Relaxed structures from a DFT study of these cases:
- HfI4 adsorbed on a full inhibitor layer of acetic acid (bound by AcOH + NH2* → C2H3O2* + NH3; 4.3 per nm²) on amorphous Si3N4 with 4.3 NH2 and 4.3 NH per nm²
- the reaction N-H* + HfI4 → N-HfI3* + HI at a full inhibitor layer of acetic acid (bound by AcOH + NH2* → C2H3O2* + NH3; 4.3 per nm²) on amorphous Si3N4 with 4.3 NH2 and 4.3 NH per nm²
- the reaction [C2H3O2]* + HfI4 → I* + [C2H3O2]HfI3 at a full inhibitor layer of acetic acid (bound by AcOH + NH2* → C2H3O2* + NH3; 4.3 per nm²) on amorphous Si3N4 with 4.3 NH2 and 4.3 NH per nm²
- HfI4 adsorbed on a full inhibitor layer of acetic acid (bound by AcOH + NH2* → C2H3O2* + NH3; 4.3 per nm²), less one molecule per cell, on amorphous Si3N4 with 4.3 NH2 and 4.3 NH per nm²
- the reaction N-H* + HfI4 → N-HfI3* + HI at a full inhibitor layer of acetic acid (bound by AcOH + NH2* → C2H3O2* + NH3; 4.3 per nm²), less one molecule per cell, on amorphous Si3N4 with 4.3 NH2 and 4.3 NH per nm²
- the reaction [C2H3O2]* + HfI4 → I* + [C2H3O2]HfI3 at a full inhibitor layer of acetic acid (bound by AcOH + NH2* → C2H3O2* + NH3; 4.3 per nm²), less one molecule per cell, on amorphous Si3N4 with 4.3 NH2 and 4.3 NH per nm²

They can include metastable forms and reference structures, such as a clean host or a free molecule. Learned potentials proposed many of the starting structures, and made any amorphous part.

A slab (C8H30IN41O8Si31), relaxed in r2SCAN+rVV10 with the first 39 atoms held:
119
Lattice="10.7284 0 0 0.5929 10.8538 0 0 0 27.5" pbc="T T F"
H 2.188 4.547 6
H 5.754 2.33 6.18
H 10.494 4.261 6.169
H 3.997 7.335 6.398
H 6.981 8.052 6.417
H 3.483 2.948 6.589
H 6.258 10.457 6.727
H 5.228 4.859 6.786
Si 1.007 4.577 6.898
H 1.956 8.568 7.009
H 10.335 1.802 7.178
N 3.734 6.919 7.282
Si 5.192 1.868 7.478
N 3.711 2.662 7.536
N 8.811 6.255 7.483
H 2.967 10.382 7.474
N 5.474 0.144 7.553
H 8.732 0.884 7.605
H 11.187 8.916 7.608
N 0.959 6.191 7.706
Si 7.428 7.49 7.714
N 8.138 0.096 7.828
Si 4.791 5.75 7.882
Si 2.231 7.385 7.867
N 10.335 8.554 8.019
N 1.193 3.546 8.275
Si 10.277 6.88 8.401
N 3.258 10.443 8.433
Si 10.619 2.415 8.501
N 6.178 6.616 8.522
Si 6.697 0.455 8.707
N 6.376 2.136 8.839
Si 2.889 3.427 8.774
Si 9.291 9.658 8.783
Si 8.696 4.95 8.914
N 7.897 8.588 8.904
N 9.094 3.269 8.985
N 3.942 4.813 9.137
N 2.371 7.853 9.543
Si 2.268 0.799 9.613
N 0.548 1.152 9.573
Si 3.477 9.26 9.635
Si 7.492 3.038 9.836
N 9.809 5.948 9.788
N 7.267 4.742 9.878
N 3.084 2.27 9.999
N 4.974 8.643 10.021
Si 6.631 8.922 10.03
Si 6.414 6.198 10.215
N 7.108 10.533 10.333
N 9.652 10.553 10.301
Si 3.919 5.089 10.828
N 3.424 10.564 10.8
Si 10.537 0.265 10.903
Si 1.956 7.071 11.107
N 7.016 7.595 11.085
N 4.997 6.287 11.226
N 2.282 5.331 11.267
N 7.767 2.493 11.483
Si 10.012 5.759 11.461
Si 8.436 10.328 11.489
Si 3.668 2.456 11.615
N 4.652 3.803 11.646
Si 4.702 7.935 11.632
N 0.968 9.675 11.598
N 11.102 7.055 11.756
N 10.481 4.11 11.881
N 3.032 7.992 12.14
N 4.75 1.256 12.171
Si 4.387 10.698 12.242
N 10.499 1.365 12.295
Si 9.415 2.75 12.302
Si 1.431 4.242 12.34
N 8.963 8.86 12.307
Si 10.634 8.577 12.435
Si 6.45 1.715 12.505
N 8.672 6.013 12.47
Si 7.936 7.515 12.489
N 2.221 2.711 12.575
H 4.902 4.124 12.579
N 5.277 9.273 12.603
Si 2.138 9.358 12.842
N 7.397 0.366 12.869
Si 1.308 1.381 13.223
N 2.954 10.825 13.292
H 8.661 5.493 13.356
H 5.542 9.141 13.57
H 7.896 10.699 13.728
O 6.184 2.695 13.857
O 8.995 2.815 13.911
O 1.304 4.966 13.86
O 7.041 7.585 13.916
N 0.852 8.839 13.865
O 3.491 5.367 14.174
C 2.344 5.43 14.563
H 0.86 8.255 14.685
C 5.583 2.124 14.934
C 8.537 3.538 14.93
O 8.342 4.732 14.885
O 5.561 0.926 15.102
C 7.702 7.634 15.099
O 8.905 7.692 15.164
H 3.912 3.248 15.483
I 0.988 1.787 15.645
C 4.938 3.119 15.837
H 5.425 4.091 15.783
C 1.932 5.983 15.893
H 0.906 6.345 15.879
H 8.205 1.68 15.979
H 6.033 6.834 16.144
C 8.316 2.742 16.179
H 2.63 6.756 16.207
C 6.761 7.638 16.26
H 6.209 8.582 16.27
H 1.98 5.163 16.617
H 7.459 3.143 16.713
H 9.192 2.878 16.814
H 4.901 2.727 16.85
H 7.314 7.532 17.187

A slab (C8H32HfI4N42O8Si31), relaxed in r2SCAN+rVV10 with the first 39 atoms held:
126
Lattice="10.7284 0 0 0.5929 10.8538 0 0 0 27.5" pbc="T T F"
H 2.188 4.547 6
H 5.754 2.33 6.18
H 10.494 4.261 6.169
H 3.997 7.335 6.398
H 6.981 8.052 6.417
H 3.483 2.948 6.589
H 6.258 10.457 6.727
H 5.228 4.859 6.786
Si 1.007 4.577 6.898
H 1.956 8.568 7.009
H 10.335 1.802 7.178
N 3.734 6.919 7.282
Si 5.192 1.868 7.478
N 3.711 2.662 7.536
N 8.811 6.255 7.483
H 2.967 10.382 7.474
N 5.474 0.144 7.553
H 8.732 0.884 7.605
H 11.187 8.916 7.608
N 0.959 6.191 7.706
Si 7.428 7.49 7.714
N 8.138 0.096 7.828
Si 4.791 5.75 7.882
Si 2.231 7.385 7.867
N 10.335 8.554 8.019
N 1.193 3.546 8.275
Si 10.277 6.88 8.401
N 3.258 10.443 8.433
Si 10.619 2.415 8.501
N 6.178 6.616 8.522
Si 6.697 0.455 8.707
N 6.376 2.136 8.839
Si 2.889 3.427 8.774
Si 9.291 9.658 8.783
Si 8.696 4.95 8.914
N 7.897 8.588 8.904
N 9.094 3.269 8.985
N 3.942 4.813 9.137
N 2.371 7.853 9.543
Si 2.254 0.795 9.618
N 0.533 1.14 9.579
Si 3.474 9.264 9.637
Si 7.491 3.034 9.845
N 9.812 5.951 9.778
N 7.273 4.745 9.889
N 3.09 2.256 9.987
N 4.969 8.657 10.041
Si 6.631 8.914 10.032
Si 6.414 6.199 10.214
N 7.106 10.526 10.334
N 9.656 10.49 10.323
Si 3.94 5.079 10.831
N 3.379 10.555 10.822
Si 10.509 0.279 10.925
Si 1.979 7.059 11.093
N 7.025 7.588 11.084
N 4.991 6.299 11.216
N 2.307 5.336 11.262
Si 10.049 5.748 11.442
N 7.764 2.471 11.469
Si 8.417 10.296 11.504
Si 3.692 2.448 11.598
N 4.693 3.783 11.614
Si 4.694 7.939 11.647
N 0.393 7.063 11.714
N 0.917 9.718 11.737
N 10.55 4.12 11.823
N 4.737 1.237 12.194
N 3.012 7.996 12.15
N 10.471 1.39 12.286
Si 9.404 2.813 12.331
Si 1.464 4.245 12.333
Si 4.351 10.693 12.267
Si 10.597 8.537 12.406
N 8.934 8.825 12.364
Si 6.451 1.703 12.504
N 2.244 2.698 12.538
H 4.995 4.107 12.534
N 8.765 6.035 12.506
Si 7.901 7.471 12.522
N 5.243 9.27 12.639
N 7.364 0.332 12.861
Si 2.129 9.332 12.906
H 8.479 5.27 13.11
Si 1.284 1.413 13.153
N 2.896 10.844 13.333
H 5.538 9.132 13.599
O 6.324 2.647 13.842
H 8.033 10.743 13.773
N 9.041 3.306 13.906
O 1.443 4.849 13.916
O 6.475 5.361 13.925
O 7.024 7.534 13.943
N 0.833 8.577 13.941
O 3.668 5.109 14.024
H 1.109 7.614 14.159
H 8.183 3.198 14.424
H 9.716 3.884 14.389
C 6.574 6.388 14.546
C 2.621 4.914 14.595
O 0.891 2.024 14.705
H 3.903 2.203 14.842
H 4.834 0.75 15.177
C 5.987 2.542 15.153
C 4.72 1.804 15.446
O 0.127 0.123 15.47
C 0.257 1.351 15.617
O 6.7 3.043 15.981
H 5.119 6.522 16.038
C 6.21 6.55 15.978
C 2.504 4.675 16.061
H 2.191 3.639 16.207
Hf 11.012 9.048 16.181
I 8.379 10.111 16.162
I 9.93 6.489 16.273
I 3.101 8.546 16.252
H 6.573 7.483 16.401
H 4.494 1.873 16.508
H 3.467 4.835 16.538
H 1.74 5.313 16.504
H 6.591 5.689 16.526
H 9.349 2.044 16.688
C 10.442 2.082 16.776
H 10.771 3.116 16.797
H 10.693 1.549 17.697
I 11.218 9.558 18.872

A slab (C8H32HfI4N42O8Si31), relaxed in r2SCAN+rVV10 with the first 39 atoms held:
126
Lattice="10.7284 0 0 0.5929 10.8538 0 0 0 27.5" pbc="T T F"
H 2.188 4.547 6
H 5.754 2.33 6.18
H 10.494 4.261 6.169
H 3.997 7.335 6.398
H 6.981 8.052 6.417
H 3.483 2.948 6.589
H 6.258 10.457 6.727
H 5.228 4.859 6.786
Si 1.007 4.577 6.898
H 1.956 8.568 7.009
H 10.335 1.802 7.178
N 3.734 6.919 7.282
Si 5.192 1.868 7.478
N 3.711 2.662 7.536
N 8.811 6.255 7.483
H 2.967 10.382 7.474
N 5.474 0.144 7.553
H 8.732 0.884 7.605
H 11.187 8.916 7.608
N 0.959 6.191 7.706
Si 7.428 7.49 7.714
N 8.138 0.096 7.828
Si 4.791 5.75 7.882
Si 2.231 7.385 7.867
N 10.335 8.554 8.019
N 1.193 3.546 8.275
Si 10.277 6.88 8.401
N 3.258 10.443 8.433
Si 10.619 2.415 8.501
N 6.178 6.616 8.522
Si 6.697 0.455 8.707
N 6.376 2.136 8.839
Si 2.889 3.427 8.774
Si 9.291 9.658 8.783
Si 8.696 4.95 8.914
N 7.897 8.588 8.904
N 9.094 3.269 8.985
N 3.942 4.813 9.137
N 2.371 7.853 9.543
Si 2.244 0.808 9.598
N 0.529 1.149 9.576
Si 3.437 9.269 9.653
N 9.807 5.961 9.778
Si 7.493 3.028 9.853
N 7.274 4.747 9.891
N 3.087 2.26 9.981
N 4.96 8.702 10.046
Si 6.617 8.94 9.996
Si 6.404 6.191 10.218
N 7.102 10.533 10.33
N 9.653 10.512 10.307
Si 3.924 5.053 10.828
N 3.358 10.579 10.806
Si 10.527 0.25 10.921
Si 2.006 7.081 11.129
N 4.979 6.265 11.186
N 6.865 7.67 11.177
N 2.312 5.341 11.278
Si 10.068 5.756 11.442
N 7.753 2.445 11.474
Si 8.431 10.273 11.483
Si 3.666 2.452 11.596
N 4.694 3.764 11.612
Si 4.779 7.908 11.607
N 0.967 9.669 11.641
N 0.417 7.051 11.745
N 10.55 4.12 11.827
N 3.091 8.039 12.147
N 4.705 1.219 12.176
N 10.444 1.365 12.294
Si 9.403 2.813 12.333
N 8.958 8.795 12.288
Si 4.229 10.759 12.262
Si 1.463 4.254 12.352
N 8.716 6.016 12.429
Si 10.636 8.543 12.444
Si 6.422 1.678 12.489
N 2.22 2.69 12.529
H 4.966 4.098 12.539
Si 7.915 7.475 12.532
N 7.199 0.204 12.843
N 5.176 9.305 12.809
H 6.149 9.616 12.947
Si 2.085 9.318 12.962
H 8.455 5.258 13.059
Si 1.245 1.427 13.184
N 2.262 0.009 13.33
O 6.331 2.602 13.833
H 4.83 9.023 13.751
H 8.177 10.851 13.77
N 9.018 3.34 13.887
O 1.458 4.829 13.934
N 0.778 8.726 13.925
O 3.688 5.02 13.994
O 6.486 5.387 13.956
O 7.056 7.556 13.955
H 8.194 3.17 14.442
H 9.716 3.87 14.392
C 2.642 4.898 14.592
C 6.637 6.399 14.588
O 0.871 2.04 14.721
H 3.904 2.2 14.824
H 4.817 0.75 15.24
C 5.989 2.522 15.154
C 4.708 1.817 15.455
O 0.375 0.114 15.644
C 0.375 1.34 15.719
I 3.371 8.533 15.866
O 6.718 3.019 15.966
C 6.384 6.547 16.042
Hf 11.157 8.911 15.954
C 2.55 4.747 16.069
I 9.951 6.409 16.141
I 8.585 10.145 16.12
H 5.3 6.569 16.183
H 2.136 3.762 16.292
H 4.467 1.934 16.508
H 3.541 4.838 16.505
H 1.872 5.485 16.495
H 6.765 5.661 16.546
H 6.817 7.456 16.45
H 9.455 1.994 16.788
C 10.547 2.08 16.867
H 10.823 3.13 16.864
H 0.098 1.576 17.794
I 0.898 9.187 18.706

A slab (C8H31HfI3N42O8Si31), relaxed in r2SCAN+rVV10 with the first 39 atoms held:
124
Lattice="10.7284 0 0 0.5929 10.8538 0 0 0 27.5" pbc="T T F"
H 2.188 4.547 6
H 5.754 2.33 6.18
H 10.494 4.261 6.169
H 3.997 7.335 6.398
H 6.981 8.052 6.417
H 3.483 2.948 6.589
H 6.258 10.457 6.727
H 5.228 4.859 6.786
Si 1.007 4.577 6.898
H 1.956 8.568 7.009
H 10.335 1.802 7.178
N 3.734 6.919 7.282
Si 5.192 1.868 7.478
N 3.711 2.662 7.536
N 8.811 6.255 7.483
H 2.967 10.382 7.474
N 5.474 0.144 7.553
H 8.732 0.884 7.605
H 11.187 8.916 7.608
N 0.959 6.191 7.706
Si 7.428 7.49 7.714
N 8.138 0.096 7.828
Si 4.791 5.75 7.882
Si 2.231 7.385 7.867
N 10.335 8.554 8.019
N 1.193 3.546 8.275
Si 10.277 6.88 8.401
N 3.258 10.443 8.433
Si 10.619 2.415 8.501
N 6.178 6.616 8.522
Si 6.697 0.455 8.707
N 6.376 2.136 8.839
Si 2.889 3.427 8.774
Si 9.291 9.658 8.783
Si 8.696 4.95 8.914
N 7.897 8.588 8.904
N 9.094 3.269 8.985
N 3.942 4.813 9.137
N 2.371 7.853 9.543
Si 2.259 0.795 9.616
N 0.537 1.145 9.574
Si 3.473 9.261 9.636
Si 7.493 3.033 9.843
N 9.809 5.953 9.784
N 7.273 4.743 9.888
N 3.092 2.257 9.987
N 4.968 8.641 10.02
Si 6.626 8.92 10.026
Si 6.419 6.2 10.213
N 7.099 10.53 10.34
N 9.639 10.514 10.316
Si 3.94 5.081 10.831
N 3.4 10.56 10.817
Si 10.512 0.268 10.901
Si 1.973 7.061 11.098
N 7.018 7.6 11.086
N 5.005 6.289 11.231
N 2.307 5.334 11.263
Si 10.041 5.742 11.45
N 7.765 2.464 11.469
Si 8.416 10.303 11.507
Si 3.686 2.445 11.599
N 4.684 3.782 11.619
Si 4.703 7.936 11.636
N 0.949 9.678 11.611
N 0.39 7.05 11.736
N 10.545 4.11 11.823
N 3.023 8 12.143
N 4.738 1.245 12.208
N 10.472 1.36 12.288
Si 9.409 2.797 12.332
Si 1.461 4.24 12.327
Si 4.357 10.697 12.265
Si 10.627 8.548 12.403
N 8.954 8.831 12.36
Si 6.451 1.716 12.505
N 2.237 2.691 12.539
H 4.963 4.101 12.547
N 8.73 6.016 12.493
Si 7.918 7.478 12.508
N 5.235 9.274 12.624
Si 2.114 9.348 12.849
N 7.346 0.329 12.875
H 8.449 5.283 13.14
Si 1.283 1.401 13.159
N 2.897 10.833 13.329
H 5.749 9.182 13.488
O 6.32 2.687 13.828
H 8.048 10.762 13.791
N 9.062 3.284 13.911
O 1.432 4.841 13.909
O 7.004 7.603 13.9
N 0.832 8.733 13.897
O 3.65 5.167 14.021
O 6.633 5.422 14.317
H 9.72 3.901 14.366
H 8.233 3.134 14.464
C 2.59 4.999 14.584
C 6.509 6.57 14.648
O 0.9 2.002 14.715
H 3.9 2.43 14.778
C 6.007 2.536 15.143
H 4.648 0.903 15.23
C 4.649 1.979 15.43
H 4.834 7.48 15.55
O 0.236 0.145 15.695
C 0.321 1.38 15.698
Hf 10.971 8.966 15.763
C 5.795 7.06 15.859
O 6.806 2.854 15.982
C 2.452 4.878 16.064
I 9.736 6.518 16.21
H 2.285 3.822 16.291
H 6.366 7.85 16.347
I 8.485 10.184 16.339
H 1.591 5.434 16.429
H 4.41 2.136 16.479
H 3.366 5.207 16.549
H 5.617 6.229 16.536
H 9.404 2.152 16.7
H 10.815 3.234 16.738
C 10.496 2.198 16.797
I 2.415 8.631 17.397
H 10.748 1.749 17.758

A slab (C8H32N42O8Si31), relaxed in r2SCAN+rVV10 with the first 39 atoms held:
121
Lattice="10.7284 0 0 0.5929 10.8538 0 0 0 25" pbc="T T F"
H 2.188 4.547 6
H 5.754 2.33 6.18
H 10.494 4.261 6.169
H 3.997 7.335 6.398
H 6.981 8.052 6.418
H 3.483 2.948 6.589
H 6.258 10.457 6.727
H 5.228 4.859 6.786
Si 1.007 4.577 6.898
H 1.956 8.568 7.009
H 10.335 1.802 7.179
N 3.734 6.919 7.282
Si 5.192 1.868 7.478
N 3.711 2.662 7.536
N 8.811 6.255 7.483
H 2.967 10.382 7.474
N 5.474 0.144 7.553
H 8.732 0.884 7.606
H 11.187 8.916 7.608
N 0.959 6.191 7.706
Si 7.428 7.49 7.714
N 8.138 0.096 7.828
Si 4.791 5.75 7.882
Si 2.231 7.385 7.867
N 10.335 8.554 8.019
N 1.193 3.546 8.275
Si 10.277 6.88 8.401
N 3.258 10.443 8.433
Si 10.619 2.415 8.501
N 6.178 6.616 8.522
Si 6.697 0.455 8.707
N 6.376 2.136 8.839
Si 2.889 3.427 8.774
Si 9.291 9.658 8.783
Si 8.696 4.95 8.914
N 7.897 8.588 8.904
N 9.094 3.269 8.985
N 3.942 4.813 9.137
N 2.371 7.853 9.543
Si 2.26 0.797 9.614
N 0.539 1.141 9.565
Si 3.478 9.263 9.639
Si 7.493 3.033 9.834
N 9.803 5.959 9.785
N 7.27 4.741 9.884
N 3.085 2.263 9.991
N 4.977 8.646 10.031
Si 6.636 8.919 10.035
Si 6.419 6.199 10.213
N 7.107 10.53 10.343
N 9.647 10.515 10.316
Si 3.932 5.091 10.829
N 3.404 10.563 10.813
Si 10.522 0.265 10.903
Si 1.961 7.075 11.108
N 7.038 7.589 11.082
N 5.007 6.291 11.233
N 2.301 5.344 11.274
Si 10.03 5.751 11.448
N 7.763 2.462 11.458
Si 8.43 10.319 11.511
Si 3.667 2.451 11.609
N 4.657 3.796 11.638
Si 4.7 7.941 11.64
N 0.952 9.682 11.63
N 11.103 7.057 11.749
N 10.524 4.111 11.812
N 3.03 7.997 12.148
N 4.742 1.254 12.183
N 10.479 1.367 12.272
Si 9.414 2.778 12.298
Si 1.445 4.229 12.307
Si 4.366 10.705 12.262
Si 10.631 8.566 12.447
N 8.949 8.846 12.375
Si 6.443 1.719 12.486
N 2.216 2.697 12.544
N 8.706 5.999 12.493
Si 7.93 7.484 12.503
H 4.895 4.106 12.577
N 5.267 9.281 12.614
N 7.399 0.379 12.888
Si 2.129 9.36 12.858
Si 1.28 1.393 13.191
H 8.596 5.307 13.233
N 2.928 10.837 13.321
H 5.534 9.148 13.58
H 7.839 10.697 13.73
O 6.245 2.744 13.813
N 9.003 3.309 13.88
O 1.334 4.895 13.874
O 6.932 7.5 13.861
N 0.857 8.792 13.888
O 3.534 5.261 14.172
H 8.391 2.738 14.441
H 9.815 3.572 14.424
C 2.394 5.298 14.584
H 0.929 8.112 14.629
O 0.738 1.754 14.736
C 5.833 2.233 15.001
C 7.338 7.196 15.114
O 5.697 1.046 15.185
O 8.493 6.996 15.401
H 4.873 3.998 15.649
O 2.681 2.412 15.672
H 5.397 6.513 15.658
C 1.513 2.128 15.773
C 5.63 3.305 16.02
C 2.024 5.782 15.955
H 0.977 6.076 16.016
H 6.559 3.867 16.141
C 6.179 7.16 16.061
H 5.757 8.166 16.142
H 2.68 6.601 16.245
H 2.196 4.956 16.651
H 10.603 2.826 16.951
H 5.312 2.867 16.961
H 6.502 6.823 17.042
C 0.732 2.158 17.053
H 0.334 1.162 17.253
H 1.367 2.481 17.872

A slab (C8H32HfI4N42O8Si31), relaxed in r2SCAN+rVV10 with the first 39 atoms held:
126
Lattice="10.7284 0 0 0.5929 10.8538 0 0 0 27.5" pbc="T T F"
H 2.188 4.547 6
H 5.754 2.33 6.18
H 10.494 4.261 6.169
H 3.997 7.335 6.398
H 6.981 8.052 6.417
H 3.483 2.948 6.589
H 6.258 10.457 6.727
H 5.228 4.859 6.786
Si 1.007 4.577 6.898
H 1.956 8.568 7.009
H 10.335 1.802 7.178
N 3.734 6.919 7.282
Si 5.192 1.868 7.478
N 3.711 2.662 7.536
N 8.811 6.255 7.483
H 2.967 10.382 7.474
N 5.474 0.144 7.553
H 8.732 0.884 7.605
H 11.187 8.916 7.608
N 0.959 6.191 7.706
Si 7.428 7.49 7.714
N 8.138 0.096 7.828
Si 4.791 5.75 7.882
Si 2.231 7.385 7.867
N 10.335 8.554 8.019
N 1.193 3.546 8.275
Si 10.277 6.88 8.401
N 3.258 10.443 8.433
Si 10.619 2.415 8.501
N 6.178 6.616 8.522
Si 6.697 0.455 8.707
N 6.376 2.136 8.839
Si 2.889 3.427 8.774
Si 9.291 9.658 8.783
Si 8.696 4.95 8.914
N 7.897 8.588 8.904
N 9.094 3.269 8.985
N 3.942 4.813 9.137
N 2.371 7.853 9.543
Si 2.259 0.796 9.616
N 0.538 1.147 9.579
Si 3.478 9.261 9.637
Si 7.492 3.033 9.836
N 9.808 5.955 9.779
N 7.269 4.74 9.882
N 3.079 2.267 9.997
N 4.975 8.646 10.036
Si 6.634 8.916 10.033
Si 6.42 6.199 10.214
N 7.105 10.527 10.339
N 9.646 10.525 10.317
Si 3.93 5.092 10.829
N 3.413 10.562 10.807
Si 10.524 0.266 10.915
Si 1.959 7.079 11.109
N 7.037 7.589 11.078
N 5.007 6.291 11.234
N 2.302 5.347 11.275
Si 10.034 5.753 11.442
N 7.758 2.467 11.466
Si 8.427 10.317 11.505
Si 3.666 2.453 11.611
N 4.654 3.799 11.647
Si 4.697 7.939 11.645
N 0.957 9.679 11.619
N 11.101 7.064 11.743
N 10.526 4.109 11.802
N 4.743 1.252 12.169
N 3.028 7.998 12.153
N 10.477 1.372 12.303
Si 9.409 2.797 12.305
Si 1.442 4.242 12.316
Si 4.376 10.698 12.251
Si 10.626 8.569 12.446
N 8.942 8.845 12.371
Si 6.442 1.715 12.488
N 8.701 5.996 12.468
Si 7.925 7.48 12.501
N 2.219 2.706 12.566
H 4.879 4.114 12.589
N 5.276 9.274 12.624
N 7.401 0.376 12.884
Si 2.126 9.361 12.864
Si 1.292 1.387 13.204
H 8.588 5.292 13.197
N 2.937 10.836 13.302
H 5.455 9.131 13.612
H 7.749 10.657 13.681
O 1.297 4.95 13.85
O 6.209 2.678 13.867
N 8.959 3.359 13.857
O 6.939 7.441 13.869
N 0.841 8.828 13.878
O 3.494 5.171 14.237
H 8.265 2.881 14.407
H 9.719 3.674 14.445
C 2.344 5.316 14.602
H 0.863 8.302 14.738
C 5.718 2.068 14.98
O 5.621 0.864 15.062
C 7.413 6.996 15.061
O 8.597 6.956 15.303
H 9.431 10.814 15.267
H 5.553 6.033 15.474
I 0.898 1.897 15.628
H 4.664 3.778 15.657
H 8.916 9.19 15.718
C 1.948 5.883 15.929
H 0.903 6.185 15.948
C 6.32 6.607 15.995
C 5.353 3.031 16.056
C 9.124 10.183 16.112
H 2.602 6.718 16.184
H 6.25 3.563 16.381
H 5.835 7.516 16.361
H 8.258 10.634 16.591
H 2.095 5.105 16.684
H 6.73 6.066 16.844
O 0.515 9.306 16.839
H 4.911 2.499 16.894
I 3.973 9.642 16.861
C 10.283 10.133 17.02
O 9.845 0.115 17.978
Hf 1.741 10.347 18.259
I 1.836 1.864 19.415
I 1.596 8.632 20.298

A slab (C6H29IN42O6Si31), relaxed in r2SCAN+rVV10 with the first 39 atoms held:
115
Lattice="10.7284 0 0 0.5929 10.8538 0 0 0 27.5" pbc="T T F"
H 2.188 4.547 6
H 5.754 2.33 6.18
H 10.494 4.261 6.169
H 3.997 7.335 6.398
H 6.981 8.052 6.417
H 3.483 2.948 6.589
H 6.258 10.457 6.727
H 5.228 4.859 6.786
Si 1.007 4.577 6.898
H 1.956 8.568 7.009
H 10.335 1.802 7.178
N 3.734 6.919 7.282
Si 5.192 1.868 7.478
N 3.711 2.662 7.536
N 8.811 6.255 7.483
H 2.967 10.382 7.474
N 5.474 0.144 7.553
H 8.732 0.884 7.605
H 11.187 8.916 7.608
N 0.959 6.191 7.706
Si 7.428 7.49 7.714
N 8.138 0.096 7.828
Si 4.791 5.75 7.882
Si 2.231 7.385 7.867
N 10.335 8.554 8.019
N 1.193 3.546 8.275
Si 10.277 6.88 8.401
N 3.258 10.443 8.433
Si 10.619 2.415 8.501
N 6.178 6.616 8.522
Si 6.697 0.455 8.707
N 6.376 2.136 8.839
Si 2.889 3.427 8.774
Si 9.291 9.658 8.783
Si 8.696 4.95 8.914
N 7.897 8.588 8.904
N 9.094 3.269 8.985
N 3.942 4.813 9.137
N 2.371 7.853 9.543
Si 2.257 0.796 9.616
N 0.537 1.146 9.577
Si 3.479 9.261 9.636
Si 7.491 3.033 9.835
N 9.803 5.958 9.782
N 7.271 4.74 9.884
N 3.075 2.269 10
N 4.977 8.643 10.028
Si 6.636 8.919 10.034
Si 6.421 6.199 10.213
N 7.109 10.53 10.342
N 9.65 10.52 10.318
Si 3.932 5.089 10.828
N 3.411 10.562 10.806
Si 10.524 0.27 10.917
Si 1.964 7.074 11.107
N 7.035 7.59 11.082
N 5.009 6.288 11.233
N 2.303 5.342 11.275
Si 10.033 5.753 11.445
N 7.756 2.463 11.462
Si 8.433 10.314 11.509
Si 3.664 2.451 11.615
N 4.652 3.797 11.647
Si 4.705 7.938 11.638
N 0.957 9.686 11.632
N 11.106 7.06 11.741
N 10.526 4.108 11.799
N 3.034 7.994 12.147
N 4.743 1.252 12.169
Si 4.374 10.7 12.25
N 10.479 1.375 12.298
Si 9.408 2.792 12.303
Si 1.44 4.234 12.311
Si 10.634 8.565 12.447
N 8.952 8.842 12.369
Si 6.444 1.707 12.485
N 8.71 6.001 12.486
Si 7.931 7.483 12.503
N 2.219 2.702 12.576
H 4.887 4.112 12.585
N 5.275 9.279 12.608
N 7.401 0.371 12.885
Si 2.134 9.354 12.86
Si 1.287 1.383 13.224
H 8.591 5.295 13.213
N 2.942 10.828 13.308
H 5.535 9.151 13.576
H 7.848 10.686 13.727
O 6.225 2.689 13.851
N 8.96 3.361 13.854
O 1.299 4.94 13.851
O 6.934 7.497 13.859
N 0.86 8.794 13.884
O 3.494 5.197 14.239
H 8.272 2.862 14.394
H 9.737 3.623 14.447
C 2.339 5.298 14.605
H 0.917 8.146 14.654
C 5.71 2.13 14.977
O 5.533 0.939 15.09
C 7.355 7.193 15.11
O 8.516 7.022 15.386
I 0.831 1.786 15.635
H 4.753 3.91 15.617
H 5.419 6.484 15.646
C 5.422 3.151 16.027
C 1.934 5.797 15.958
H 0.909 6.165 15.966
C 6.202 7.12 16.063
H 5.778 8.121 16.181
H 6.349 3.658 16.306
H 2.634 6.557 16.3
H 1.988 4.95 16.648
H 4.98 2.671 16.896
H 6.535 6.754 17.03
